Relaxed point defects in MgAl2Ga2ZnTe2Se6 (P2)

Each is one defect in a periodic cell, named by the atoms that it adds and removes. Nearby atoms may have rearranged, and its site needn't be the most stable one. Unless it was free, the lattice is the bulk crystal's, which may come from another functional.

One Se vacancy (Al8Ga8Mg4Se23Te8Zn4, charge +2), relaxed in r2SCAN+rVV10:
55
Lattice="0.1695 0 11.544 0.0848 10.963 5.772 -11.431 0 5.7425" pbc="T T T"
Se -1.425 1.384 4.235
Se -4.273 3.784 4.226
Te -1.48 6.865 4.461
Mg 0.081 0.003 5.789
Al -2.778 2.623 5.76
Mg 0.01 10.919 5.791
Ga 0.024 5.265 5.867
Se -1.306 3.796 7.241
Te -3.971 6.881 7.171
Se -9.93 1.436 7.296
Se -4.193 1.437 7.282
Se -1.398 9.482 7.323
Al -2.776 0.015 8.643
Ga -5.651 8.279 8.605
Zn -2.701 5.159 8.745
Al -2.747 10.942 8.66
Zn -8.926 5.595 9.124
Se -7.113 1.496 9.91
Se -1.349 1.394 10.003
Se -4.117 9.52 10.019
Se -10.102 3.797 10.141
Se -4.244 3.805 10.11
Te -7.088 6.912 10.286
Te -1.391 6.852 10.278
Mg -5.606 0.089 11.488
Al -2.707 2.628 11.54
Al -8.465 2.658 11.51
Ga -5.537 5.248 11.567
Ga 0.152 5.244 11.599
Mg -5.587 10.929 11.559
Te -9.762 6.856 12.839
Te -3.974 6.878 12.848
Se -6.931 3.815 12.947
Se -9.8 1.401 13.046
Se -1.173 3.787 12.992
Se -7.117 9.503 13.036
Se -1.348 9.527 13.045
Se -4.054 1.392 13.079
Zn -8.357 5.232 14.354
Zn -2.584 5.251 14.37
Ga -5.529 8.281 14.403
Ga 0.205 8.278 14.421
Al -8.406 10.951 14.426
Ga -11.272 8.233 14.45
Se -6.982 1.384 15.709
Se -9.948 3.891 15.772
Se -9.739 9.533 15.819
Se -4.03 9.556 15.811
Te -7.047 6.824 16.01
Al -8.772 2.237 16.907
Ga -5.006 5.609 16.928
Te -9.644 6.842 18.605
Se -6.995 9.501 18.72
Al -8.326 10.908 20.105
Se -9.677 9.551 21.553

One Se vacancy (Al8Ga8Mg4Se23Te8Zn4, charge -2), loosely relaxed in r2SCAN+rVV10:
55
Lattice="0.1695 0 11.544 0.0848 10.963 5.772 -11.431 0 5.7425" pbc="T T T"
Mg -0.012 0.012 0.027
Se -1.395 1.326 4.229
Se -4.19 3.845 4.234
Te -1.483 6.886 4.435
Al -2.748 2.686 5.672
Mg -5.704 0.082 5.76
Ga 0.084 5.281 5.78
Ga -5.899 4.762 6.026
Al -8.529 3.067 6.204
Te -4.159 6.831 6.955
Se -4.12 1.461 7.246
Se -1.299 3.868 7.201
Se -9.944 1.344 7.311
Se -1.419 9.496 7.28
Zn -8.515 4.686 8.139
Al -2.763 0.034 8.635
Zn -2.813 5.315 8.573
Ga -5.647 8.151 8.602
Al -2.765 10.924 8.659
Te -7.269 6.514 9.898
Se -7.135 1.446 9.959
Se -1.324 1.41 9.987
Se -4.186 9.54 10.021
Se -10.053 3.807 10.112
Se -4.184 3.835 10.094
Se -9.824 9.576 10.066
Te -1.426 6.89 10.184
Mg -11.287 0.002 11.549
Mg -5.611 0.049 11.521
Al -8.497 2.685 11.521
Al -2.652 2.679 11.524
Ga -5.631 5.251 11.475
Te -9.723 6.878 12.792
Te -4.048 6.868 12.774
Se -1.138 3.886 12.934
Se -4.011 1.398 13.027
Se -6.964 3.843 12.952
Se -7.073 9.529 13.014
Se -9.793 1.434 13.099
Se -1.306 9.547 13.073
Zn -2.644 5.253 14.369
Ga -11.266 8.245 14.387
Ga -5.577 8.202 14.426
Al -8.445 10.946 14.392
Zn -8.415 5.292 14.458
Al -8.38 0.159 14.587
Se -9.735 9.505 15.807
Se -4.041 9.576 15.769
Se -9.849 3.877 15.932
Se -7.101 1.631 16.031
Te -6.984 6.783 16.019
Ga -11.238 5.353 17.243
Te -9.649 6.889 18.609
Se -6.985 9.673 18.936
Ga -11.158 8.268 20.193

One Se vacancy (Al8Ga8Mg4Se23Te8Zn4, charge +1, atomic moments summing to 0.5 μB), relaxed in r2SCAN+rVV10:
55
Lattice="0.1695 0 11.544 0.0848 10.963 5.772 -11.431 0 5.7425" pbc="T T T"
Se -1.418 1.38 4.229
Se -4.284 3.777 4.255
Te -1.518 6.87 4.474
Al -2.795 2.633 5.735
Ga -5.769 5.051 5.733
Ga 0 5.272 5.858
Te -4.172 6.703 7.03
Se -1.317 3.801 7.238
Se -4.178 1.419 7.278
Se -9.815 1.502 7.276
Se -1.384 9.521 7.265
Al -8.449 0.014 8.642
Ga -5.607 8.23 8.561
Al -2.734 10.953 8.63
Al -2.77 0.011 8.654
Zn -2.75 5.231 8.675
Zn -8.894 5.592 9.107
Se -7.087 1.504 9.936
Se -1.34 1.414 9.993
Se -4.082 9.493 9.97
Se -9.84 9.564 10.02
Se -10.094 3.811 10.138
Se -4.229 3.823 10.097
Te -1.378 6.863 10.227
Te -7.074 6.926 10.284
Mg -11.34 0.012 11.528
Mg -5.591 0.067 11.491
Al -8.459 2.673 11.516
Al -2.694 2.653 11.528
Mg -5.544 10.902 11.534
Ga -5.531 5.249 11.561
Ga 0.155 5.255 11.58
Te -9.774 6.871 12.803
Te -3.965 6.873 12.842
Se -6.937 3.838 12.95
Se -9.793 1.411 13.048
Se -4.042 1.402 13.05
Se -1.176 3.814 12.992
Se -7.07 9.507 13.053
Se -1.33 9.533 13.054
Zn -8.373 5.287 14.348
Zn -2.651 5.236 14.422
Ga -5.521 8.215 14.445
Ga -11.271 8.271 14.407
Ga 0.198 8.274 14.457
Se -6.927 1.376 15.698
Se -9.897 3.893 15.794
Se -4.014 9.544 15.817
Se -9.739 9.569 15.785
Te -7.086 6.826 15.998
Al -8.498 2.477 17.026
Mg -11.26 0.047 17.305
Te -9.654 6.86 18.612
Se -6.988 9.514 18.741
Al -8.318 10.928 20.129

One Se vacancy (Al8Ga8Mg4Se23Te8Zn4, charge -1, atomic moments summing to 0.6 μB), relaxed in r2SCAN+rVV10:
55
Lattice="0.1695 0 11.544 0.0848 10.963 5.772 -11.431 0 5.7425" pbc="T T T"
Se -1.429 1.349 4.235
Se -4.275 3.827 4.284
Te -1.488 6.876 4.457
Al -2.778 2.67 5.711
Mg -5.686 0.039 5.755
Mg -11.401 0.068 5.786
Ga -5.96 4.887 5.89
Al -8.428 3.063 6.099
Te -4.24 6.71 6.971
Se -1.28 3.842 7.188
Se -9.855 1.442 7.306
Se -4.135 1.431 7.272
Se -1.406 9.521 7.262
Zn -8.444 4.788 8.173
Al -8.507 0.007 8.631
Zn -2.783 5.261 8.591
Ga -5.668 8.168 8.597
Al -2.752 0.017 8.663
Al -2.767 10.925 8.652
Te -7.261 6.549 9.931
Se -1.326 1.42 10.005
Se -7.101 1.452 9.961
Se -4.165 9.501 10.001
Se -10.019 3.799 10.072
Se -4.196 3.831 10.109
Se -9.819 9.583 10.073
Te -1.429 6.884 10.167
Mg -11.304 0.027 11.548
Mg -5.599 0.051 11.529
Al -8.48 2.679 11.511
Al -2.672 2.668 11.543
Ga -11.334 5.26 11.495
Ga -5.627 5.252 11.495
Ga 0.16 5.328 11.509
Te -9.733 6.864 12.783
Te -4.038 6.864 12.797
Se -6.962 3.839 12.961
Se -1.171 3.882 12.965
Se -7.072 9.52 13.033
Se -9.787 1.442 13.091
Se -4.035 1.407 13.057
Se -1.293 9.543 13.081
Zn -8.435 5.267 14.425
Zn -2.675 5.255 14.411
Ga -5.562 8.208 14.435
Ga -11.27 8.25 14.371
Al -8.382 0.14 14.559
Se -9.757 9.536 15.792
Se -4.032 9.551 15.797
Se -9.842 3.869 15.942
Se -7.049 1.596 15.977
Te -7.063 6.82 16.01
Te -9.667 6.869 18.597
Se -7.003 9.648 18.897
Ga -11.161 8.263 20.216

One Te vacancy (Al8Ga8Mg4Se24Te7Zn4, charge +2), relaxed in r2SCAN+rVV10:
55
Lattice="0.1695 0 11.544 0.0848 10.963 5.772 -11.431 0 5.7425" pbc="T T T"
Mg -0.015 0.081 0.062
Se -1.439 1.43 4.208
Se -4.322 3.842 4.278
Te -1.418 6.749 4.332
Al -2.79 2.686 5.734
Ga -5.624 5.307 5.719
Mg -5.665 0.003 5.761
Al -8.536 2.594 5.758
Te -4.03 6.889 7.028
Se -6.973 3.807 7.112
Se -1.28 3.872 7.197
Se -9.891 1.432 7.324
Se -4.172 1.465 7.268
Se -1.4 9.52 7.279
Al -2.829 0.053 8.637
Zn -2.781 5.256 8.65
Ga -5.603 8.253 8.594
Al -2.758 10.959 8.649
Zn -8.141 4.872 8.898
Se -7.087 1.422 10
Se -1.377 1.409 9.994
Se -4.092 9.515 10.024
Se -9.983 3.797 10.078
Se -4.252 3.864 10.094
Se -9.828 9.563 10.058
Te -7.187 6.874 10.162
Te -1.377 6.911 10.285
Ga -0.121 4.902 11.15
Mg -11.328 0.084 11.493
Al -8.454 2.627 11.548
Al -2.784 2.595 11.52
Ga -5.593 5.296 11.546
Ga -11.269 5.268 11.558
Te -9.723 6.911 12.806
Te -4.041 6.916 12.844
Se -1.199 3.773 12.938
Se -6.934 3.846 12.959
Se -1.362 9.579 13.01
Se -9.833 1.429 13.081
Se -4.103 1.393 13.088
Se -7.085 9.531 13.053
Zn -2.745 5.215 14.315
Al -8.403 0.019 14.376
Zn -8.351 5.304 14.357
Ga -11.256 8.284 14.397
Al -8.413 10.958 14.444
Ga -5.595 8.248 14.48
Ga -0.048 8.634 14.713
Se -7.006 1.396 15.749
Se -9.81 3.813 15.786
Se -9.759 9.53 15.84
Se -4.016 9.544 15.804
Te -7.153 6.864 16.077
Mg -5.532 10.949 17.325
Se -7.053 9.473 18.792

One Te vacancy (Al8Ga8Mg4Se24Te7Zn4, charge -2), relaxed in r2SCAN+rVV10:
55
Lattice="0.1695 0 11.544 0.0848 10.963 5.772 -11.431 0 5.7425" pbc="T T T"
Se -1.49 1.413 4.263
Se -4.314 3.899 4.327
Al -8.465 2.599 5.654
Ga -0.009 5.33 5.724
Al -2.833 2.691 5.783
Ga -5.636 5.292 5.814
Mg -0.007 0.017 5.854
Te -3.989 6.861 7.121
Se -9.866 1.431 7.237
Se -7.087 3.867 7.161
Se -1.317 3.892 7.211
Se -4.214 1.461 7.31
Se -1.365 9.508 7.377
Zn -9.035 5.212 8.099
Al -8.533 0.028 8.647
Ga -5.684 8.21 8.603
Al -2.778 10.934 8.688
Zn -2.609 5.316 8.858
Te -7.383 6.736 9.923
Se -1.416 1.394 10.04
Se -7.124 1.452 9.982
Se -4.131 9.461 10.03
Se -10.057 3.862 10.073
Se -4.235 3.883 10.111
Te -1.059 6.728 10.535
Ga -5.739 5.313 11.423
Mg -5.637 0.033 11.536
Al -8.527 2.687 11.488
Al -2.727 2.684 11.572
Mg -5.574 10.935 11.554
Te -4.139 6.867 12.809
Se -6.998 3.864 12.915
Te -9.796 6.858 12.851
Se -9.805 1.411 13.048
Se -1.251 3.829 13.008
Se -7.133 9.523 13.048
Se -1.413 9.552 13.05
Se -4.079 1.376 13.076
Zn -8.479 5.205 14.436
Zn -2.632 5.302 14.424
Al -2.699 10.96 14.393
Al -8.416 0.003 14.455
Ga -11.267 8.214 14.542
Ga -5.628 8.236 14.459
Se -6.893 1.391 15.707
Te -1.126 6.956 15.757
Se -4.085 9.552 15.798
Se -9.875 3.754 15.856
Se -9.755 9.602 15.861
Te -7.153 6.834 16.075
Mg 0.249 10.957 17.307
Ga -10.669 5.177 17.821
Se -7.037 9.525 18.778
Ga -10.645 8.083 19.595
Se -9.662 9.608 21.576

One Te vacancy (Al8Ga8Mg4Se24Te7Zn4, charge +1, atomic moments summing to 0.5 μB), relaxed in r2SCAN+rVV10:
55
Lattice="0.1695 0 11.544 0.0848 10.963 5.772 -11.431 0 5.7425" pbc="T T T"
Al -2.841 0.012 2.891
Se -1.447 1.453 4.219
Se -4.333 3.849 4.297
Ga -5.637 5.309 5.734
Mg -5.672 0.014 5.775
Mg 0.046 0.061 5.792
Al -8.548 2.589 5.771
Al -2.814 2.68 5.758
Ga 0.068 5.298 5.778
Te -4.03 6.887 7.036
Se -7.008 3.828 7.136
Se -1.288 3.859 7.207
Se -9.926 1.397 7.292
Se -4.171 1.447 7.297
Se -1.409 9.531 7.293
Al -2.772 0.009 8.63
Ga -5.607 8.268 8.588
Al -8.522 0 8.666
Zn -2.768 5.255 8.658
Zn -8.19 4.919 8.908
Se -7.116 1.433 9.998
Se -1.382 1.418 10.006
Se -4.101 9.527 10.027
Se -10.007 3.816 10.086
Se -4.249 3.871 10.106
Te -7.182 6.895 10.179
Te -1.388 6.921 10.293
Ga -0.098 4.956 11.214
Mg -5.618 0.013 11.543
Al -2.77 2.611 11.532
Al -8.482 2.637 11.552
Ga -5.596 5.304 11.556
Te -9.756 6.89 12.81
Te -4.044 6.9 12.881
Se -1.207 3.805 12.964
Se -6.952 3.853 12.959
Se -1.354 9.557 13.022
Se -9.823 1.411 13.081
Se -4.1 1.407 13.093
Se -7.096 9.532 13.059
Zn -8.366 5.312 14.369
Zn -2.689 5.271 14.43
Ga -11.262 8.29 14.402
Ga -5.593 8.267 14.49
Se -7.003 1.42 15.759
Se -9.823 3.833 15.814
Se -9.778 9.547 15.846
Se -4.022 9.556 15.819
Te -1.219 6.876 15.876
Te -7.158 6.877 16.084
Mg 0.24 10.961 17.286
Se -7.035 9.504 18.79
Ga -11.055 8.215 19.956
Al -8.331 10.956 20.199
Se -9.679 9.537 21.545

One Te vacancy (Al8Ga8Mg4Se24Te7Zn4, charge -1, atomic moments summing to 0.6 μB), relaxed in r2SCAN+rVV10:
55
Lattice="0.1695 0 11.544 0.0848 10.963 5.772 -11.431 0 5.7425" pbc="T T T"
Se -1.473 1.405 4.253
Se -4.331 3.857 4.325
Al -8.495 2.598 5.659
Mg 0.048 0.043 5.814
Al -2.819 2.677 5.775
Ga -5.645 5.266 5.808
Ga 0.038 5.291 5.78
Mg 0.076 10.922 5.756
Te -4.003 6.839 7.119
Se -9.88 1.387 7.221
Se -7.111 3.862 7.164
Se -1.307 3.863 7.224
Se -4.177 1.415 7.3
Se -1.368 9.491 7.36
Zn -9.001 5.272 8.122
Al -8.52 0.016 8.641
Ga -5.671 8.224 8.593
Al -2.766 10.937 8.67
Zn -2.615 5.302 8.839
Te -7.363 6.755 9.93
Se -1.374 1.4 10.035
Se -7.119 1.459 9.961
Se -10.066 3.878 10.044
Se -4.123 9.473 10.016
Se -4.208 3.865 10.111
Te -1.099 6.76 10.509
Ga -5.715 5.304 11.409
Mg -5.608 0.064 11.52
Al -8.514 2.707 11.461
Mg -5.581 10.931 11.538
Al -2.676 2.707 11.577
Te -9.766 6.868 12.838
Te -4.12 6.863 12.799
Se -6.99 3.869 12.902
Se -9.808 1.451 13.039
Se -1.19 3.87 13.018
Se -7.118 9.512 13.042
Se -1.358 9.545 13.034
Se -4.045 1.403 13.067
Al -8.413 0.003 14.376
Zn -8.458 5.208 14.439
Zn -2.679 5.253 14.394
Al -2.674 10.956 14.428
Ga -11.266 8.212 14.524
Ga -5.612 8.227 14.452
Se -6.941 1.367 15.704
Se -4.06 9.54 15.802
Se -9.889 3.818 15.898
Te -1.263 6.903 15.899
Se -9.744 9.579 15.851
Te -7.136 6.832 16.07
Ga -10.689 5.313 17.803
Se -7.018 9.524 18.74
Ga -11.026 8.13 19.936
Se -9.665 9.553 21.508

One Mg vacancy (Al8Ga8Mg3Se24Te8Zn4, charge -2), relaxed in r2SCAN+rVV10:
55
Lattice="0.1695 0 11.544 0.0848 10.963 5.772 -11.431 0 5.7425" pbc="T T T"
Se -1.448 1.399 4.24
Se -4.314 3.851 4.321
Te -1.456 6.862 4.425
Mg -5.701 0.024 5.747
Mg 0.081 0.012 5.777
Al -8.602 2.564 5.788
Al -2.799 2.648 5.754
Ga -5.663 5.272 5.78
Te -4.059 6.881 7.065
Se -9.946 1.306 7.22
Se -7.054 3.831 7.167
Se -1.285 3.833 7.198
Se -1.326 9.638 7.207
Se -4.149 1.4 7.273
Al -8.554 0.049 8.607
Zn -8.511 5.227 8.627
Ga -5.615 8.25 8.646
Ga 0.07 8.349 8.612
Al -2.706 10.915 8.597
Al -2.701 0.058 8.683
Zn -2.747 5.233 8.66
Se -7.098 1.398 10.002
Se -4.105 9.556 10.027
Se -1.307 1.323 10.06
Se -9.991 3.825 10.074
Se -4.229 3.834 10.102
Te -7.172 6.863 10.208
Te -1.379 6.852 10.211
Al -8.46 2.646 11.512
Al -2.665 2.578 11.477
Ga -11.338 5.273 11.519
Ga -5.583 5.272 11.527
Mg -5.569 0.025 11.55
Te -9.78 6.871 12.848
Te -4.002 6.871 12.839
Se -9.794 1.395 13.038
Se -1.212 3.829 12.957
Se -6.972 3.863 12.957
Se -4.051 1.42 13.076
Se -7.079 9.534 13.051
Se -1.326 9.529 13.056
Zn -8.471 5.234 14.437
Zn -2.642 5.24 14.406
Ga -5.535 8.271 14.422
Se -7.029 1.413 15.743
Se -9.766 9.539 15.792
Se -4.009 9.557 15.792
Se -9.911 3.809 15.865
Te -7.07 6.853 15.981
Ga -11.255 5.25 17.295
Te -9.69 6.858 18.614
Se -6.981 9.532 18.814
Ga -11.138 8.354 20.227
Al -8.38 10.905 20.232
Se -9.757 9.648 21.639

One Zn vacancy (Al8Ga8Mg4Se24Te8Zn3, charge -1, atomic moments summing to 0.6 μB), relaxed in r2SCAN+rVV10:
55
Lattice="0.1695 0 11.544 0.0848 10.963 5.772 -11.431 0 5.7425" pbc="T T T"
Se -1.434 1.406 4.223
Se -4.295 3.826 4.284
Te -1.487 6.842 4.458
Al -8.491 2.705 5.736
Al -2.79 2.664 5.748
Mg -5.691 0.051 5.761
Ga -5.676 5.197 5.759
Te -4.098 6.852 7.065
Se -1.318 3.843 7.226
Se -7.034 3.867 7.157
Se -9.875 1.436 7.253
Se -4.144 1.423 7.29
Se -1.391 9.536 7.279
Al -8.508 0.033 8.634
Al -2.758 0.007 8.648
Zn -2.782 5.234 8.664
Ga -5.668 8.225 8.712
Al -2.756 10.955 8.656
Te -7.224 6.569 9.931
Se -7.134 1.431 10.014
Se -1.353 1.406 10.005
Se -9.87 9.524 10.02
Se -4.11 9.541 10.046
Se -4.244 3.841 10.121
Se -9.988 3.864 10.096
Te -1.372 6.851 10.212
Mg -11.343 0.037 11.523
Mg -5.625 0.033 11.546
Al -8.536 2.701 11.519
Al -2.704 2.67 11.531
Ga -11.33 5.19 11.509
Ga -5.659 5.29 11.529
Te -9.741 6.847 12.788
Te -4.038 6.869 12.827
Se -6.96 3.824 12.977
Se -1.194 3.858 12.961
Se -7.093 9.538 13.024
Se -1.341 9.534 13.04
Se -9.82 1.393 13.076
Se -4.049 1.401 13.057
Zn -8.421 5.235 14.411
Zn -2.666 5.244 14.407
Ga -11.261 8.259 14.388
Ga -5.568 8.263 14.424
Se -7.026 1.397 15.731
Se -9.907 3.835 15.835
Se -9.759 9.555 15.794
Se -4.037 9.56 15.804
Te -7.084 6.849 16.006
Mg -11.242 0.038 17.291
Ga -11.198 5.294 17.309
Te -9.637 6.725 18.757
Se -6.998 9.51 18.821
Ga -11.197 8.239 20.12
Al -8.348 10.941 20.187

One Ga vacancy (Al8Ga7Mg4Se24Te8Zn4, charge -3), loosely relaxed in r2SCAN+rVV10:
55
Lattice="0.1695 0 11.544 0.0848 10.963 5.772 -11.431 0 5.7425" pbc="T T T"
Al -2.85 0.016 2.845
Se -1.447 1.4 4.231
Se -4.333 3.867 4.34
Te -1.484 6.857 4.462
Al -2.799 2.674 5.747
Ga -5.686 5.301 5.787
Te -4.064 6.877 7.074
Se -6.995 3.842 7.206
Se -1.31 3.848 7.187
Se -1.405 9.598 7.233
Se -4.125 1.385 7.28
Se -9.839 1.461 7.262
Zn -8.567 5.321 8.531
Ga -5.627 8.227 8.646
Al -2.717 0.006 8.674
Ga -0.009 8.163 8.677
Zn -2.705 5.326 8.753
Se -7.12 1.379 9.996
Se -1.395 1.467 10.018
Se -4.076 9.523 10.01
Se -9.968 3.838 10.087
Se -4.28 3.838 10.07
Se -9.865 9.607 10.068
Te -7.187 6.859 10.204
Te -1.227 6.689 10.294
Al -8.457 2.671 11.518
Ga -11.34 5.266 11.518
Ga -5.563 5.302 11.514
Mg -5.567 10.938 11.535
Mg 0.163 10.949 11.549
Mg 0.167 0.142 11.553
Al -2.734 2.738 11.599
Te -9.766 6.861 12.821
Te -3.966 6.887 12.838
Se -6.944 3.874 12.935
Se -1.245 3.916 12.887
Se -9.797 1.395 13.038
Se -4.117 1.391 13.055
Se -7.072 9.524 13.052
Se -1.279 9.528 13.113
Al -8.414 0.006 14.441
Zn -8.502 5.156 14.448
Zn -2.597 5.16 14.385
Ga -5.541 8.194 14.427
Al -8.458 10.957 14.394
Se -9.825 9.535 15.733
Se -6.956 1.372 15.767
Se -4.028 9.552 15.793
Se -9.851 3.883 15.924
Te -7.117 6.865 15.991
Al -8.344 2.728 17.213
Mg -5.532 10.949 17.319
Te -9.857 6.705 18.534
Se -7.022 9.504 18.826
Ga -11.081 8.168 20.161

One Ga vacancy (Al8Ga7Mg4Se24Te8Zn4, charge -2, atomic moments summing to 0.6 μB), relaxed in r2SCAN+rVV10:
55
Lattice="0.1695 0 11.544 0.0848 10.963 5.772 -11.431 0 5.7425" pbc="T T T"
Al -2.84 0.008 2.864
Se -1.445 1.422 4.227
Se -4.333 3.855 4.34
Te -1.478 6.839 4.421
Mg 0.078 0.018 5.777
Al -2.797 2.679 5.756
Ga -5.666 5.284 5.799
Te -4.042 6.862 7.11
Se -7.028 3.842 7.193
Se -1.286 3.849 7.2
Se -4.121 1.388 7.285
Se -9.853 1.455 7.253
Se -1.396 9.553 7.272
Zn -8.612 5.296 8.493
Al -8.537 0.005 8.618
Al -2.719 0.004 8.674
Ga -5.626 8.238 8.65
Ga 0.049 8.191 8.715
Zn -2.666 5.277 8.771
Se -7.122 1.391 9.993
Se -1.393 1.447 10.038
Se -4.064 9.51 10.031
Se -9.864 9.582 10.048
Se -9.983 3.845 10.074
Se -4.261 3.829 10.065
Te -7.2 6.837 10.169
Te -1.261 6.756 10.404
Al -8.465 2.673 11.513
Ga -11.337 5.278 11.517
Ga -5.584 5.28 11.496
Mg -5.568 10.944 11.544
Mg 0.168 0.098 11.559
Al -2.727 2.726 11.608
Se -1.235 3.99 12.822
Te -4.012 6.865 12.844
Se -6.935 3.853 12.928
Te -9.774 6.853 12.874
Se -9.793 1.396 13.041
Se -7.082 9.522 13.047
Se -4.102 1.37 13.058
Se -1.297 9.536 13.081
Al -8.408 0.005 14.438
Zn -2.619 5.141 14.368
Ga -5.545 8.226 14.432
Zn -8.473 5.131 14.454
Se -6.962 1.373 15.772
Se -9.796 9.549 15.767
Se -4.017 9.545 15.8
Se -9.883 3.912 15.912
Te -7.082 6.845 15.989
Al -8.378 2.731 17.193
Mg -5.533 10.953 17.308
Te -9.849 6.792 18.454
Se -7.015 9.501 18.817
Ga -11.119 8.203 20.145

One Al vacancy (Al7Ga8Mg4Se24Te8Zn4, charge -3), relaxed in r2SCAN+rVV10:
55
Lattice="0.1695 0 11.544 0.0848 10.963 5.772 -11.431 0 5.7425" pbc="T T T"
Se -1.436 1.389 4.246
Se -4.313 3.828 4.327
Te -1.474 6.827 4.446
Al -8.673 2.59 5.73
Ga -5.714 5.264 5.747
Mg -11.384 0.102 5.82
Al -2.799 2.626 5.757
Se -7.07 3.806 7.122
Te -4.099 6.837 7.082
Se -1.304 3.839 7.189
Se -9.887 1.419 7.254
Se -4.154 1.385 7.276
Se -1.41 9.522 7.28
Zn -8.515 5.159 8.627
Al -2.739 10.953 8.636
Zn -2.769 5.21 8.673
Ga -5.627 8.249 8.662
Se -7.146 1.398 10.013
Se -1.362 1.401 9.999
Se -4.113 9.566 10.035
Se -9.974 3.813 10.134
Se -4.262 3.811 10.096
Te -7.169 6.819 10.195
Te -1.416 6.832 10.2
Mg -5.659 0.088 11.46
Al -8.369 2.586 11.52
Al -2.718 2.645 11.521
Ga -11.289 5.276 11.553
Ga -5.596 5.253 11.564
Mg -5.703 10.91 11.592
Te -3.982 6.831 12.849
Te -9.783 6.947 12.83
Se -1.198 3.823 12.957
Se -6.978 3.898 13.021
Se -9.821 1.416 13.075
Se -4.056 1.395 13.055
Se -7.105 9.531 13.071
Se -1.32 9.545 13.051
Ga -5.574 8.337 14.304
Al -8.43 0.001 14.409
Zn -2.661 5.214 14.408
Zn -8.425 5.356 14.408
Al -2.686 10.952 14.437
Ga -11.241 8.361 14.527
Se -7.032 1.409 15.743
Se -9.896 3.906 15.779
Se -4.011 9.532 15.81
Se -9.733 9.585 15.761
Te -7.034 6.918 15.979
Mg -11.173 10.914 17.24
Ga -11.258 5.261 17.26
Te -9.677 6.838 18.602
Se -6.98 9.527 18.819
Ga -11.216 8.251 20.166
Se -9.716 9.547 21.557

One Al vacancy (Al7Ga8Mg4Se24Te8Zn4, charge -2, atomic moments summing to 0.6 μB), relaxed in r2SCAN+rVV10:
55
Lattice="0.1695 0 11.544 0.0848 10.963 5.772 -11.431 0 5.7425" pbc="T T T"
Se -1.424 1.387 4.251
Se -4.322 3.827 4.329
Te -1.483 6.83 4.459
Mg -11.417 0.064 5.792
Al -8.636 2.588 5.752
Al -2.793 2.636 5.759
Ga -5.718 5.267 5.754
Te -4.105 6.838 7.081
Se -7.075 3.823 7.155
Se -1.297 3.84 7.199
Se -9.894 1.37 7.281
Se -4.152 1.407 7.287
Se -1.432 9.509 7.264
Zn -8.516 5.206 8.645
Al -2.733 10.958 8.639
Zn -2.765 5.216 8.672
Ga -5.626 8.253 8.663
Se -7.163 1.355 9.99
Se -1.357 1.408 9.998
Se -4.097 9.559 10.03
Se -9.973 3.819 10.111
Se -4.257 3.816 10.105
Te -7.168 6.842 10.22
Te -1.415 6.848 10.211
Mg -5.644 0.102 11.474
Al -8.389 2.568 11.498
Al -2.709 2.65 11.529
Ga -11.303 5.262 11.541
Ga -5.601 5.248 11.568
Mg -5.645 10.944 11.564
Te -9.785 6.905 12.84
Te -3.997 6.838 12.855
Se -1.176 3.825 12.971
Se -6.981 3.863 12.997
Se -7.091 9.52 12.998
Se -9.828 1.412 13.075
Se -4.048 1.407 13.065
Se -1.324 9.536 13.057
Ga -5.578 8.35 14.334
Zn -2.667 5.216 14.424
Zn -8.424 5.302 14.409
Ga 0.207 8.247 14.437
Al -2.684 10.961 14.432
Ga -11.264 8.35 14.489
Se -9.725 9.653 15.662
Se -7.034 1.411 15.751
Se -9.904 3.881 15.827
Se -4.016 9.541 15.809
Te -7.056 6.909 15.965
Ga -11.256 5.282 17.276
Mg -11.176 10.901 17.258
Te -9.672 6.875 18.594
Se -6.973 9.536 18.817
Al -8.348 10.961 20.18
Se -9.707 9.539 21.563

One interstitial Se atom (Al8Ga8Mg4Se25Te8Zn4, charge -2), loosely relaxed in r2SCAN+rVV10:
57
Lattice="0.1695 0 11.544 0.0848 10.963 5.772 -11.431 0 5.7425" pbc="T T T"
Se -1.396 1.364 4.224
Se -4.379 3.812 4.271
Te -1.455 6.793 4.426
Al -2.848 2.588 5.669
Al -8.547 2.66 5.737
Ga -5.685 5.299 5.731
Se -1.379 3.783 7.105
Se -7.021 3.869 7.145
Te -4.003 6.752 7.1
Se -1.564 9.483 7.088
Se -9.914 1.388 7.215
Se -4.178 1.358 7.228
Ga -0.019 8.13 8.382
Al -2.723 10.908 8.647
Zn -2.757 5.098 8.675
Zn -8.501 5.167 8.68
Ga -5.281 8.055 8.951
Se -6.979 1.566 9.653
Se -1.386 1.385 9.995
Se -9.942 3.663 10.049
Se -4.231 3.724 10.13
Te -1.398 6.785 10.162
Te -7.075 6.708 10.277
Se -3.807 9.495 10.258
Ga -11.33 5.088 11.414
Mg -5.623 10.912 11.424
Al -8.561 2.252 11.576
Al -2.707 2.587 11.577
Ga -5.621 5.07 11.618
Mg -11.15 0.167 11.676
Te -9.793 6.712 12.709
Te -4.014 6.761 12.833
Se -4.076 1.314 13.049
Se -7.018 3.642 12.957
Se -1.193 3.839 12.982
Se -7.104 9.457 12.951
Se -1.258 9.55 13.047
Se -10.168 1.936 13.461
Al -8.582 0.133 14.222
Zn -8.422 5.15 14.359
Zn -2.673 5.193 14.436
Ga -5.551 8.228 14.351
Al -2.695 10.935 14.395
Al -8.395 10.959 14.354
Se -10.057 9.508 15.438
Se -7.088 1.39 15.745
Se -4.082 9.532 15.774
Te -7.108 6.868 15.93
Se -9.911 3.931 15.956
Mg -5.763 10.902 17.276
Mg 0.248 10.953 17.276
Ga -11.227 5.35 17.378
Se -8.444 10.737 17.603
Te -9.601 6.914 18.658
Se -6.535 9.425 19.31
Ga -11.182 8.278 20.208
Se -9.645 9.574 21.531
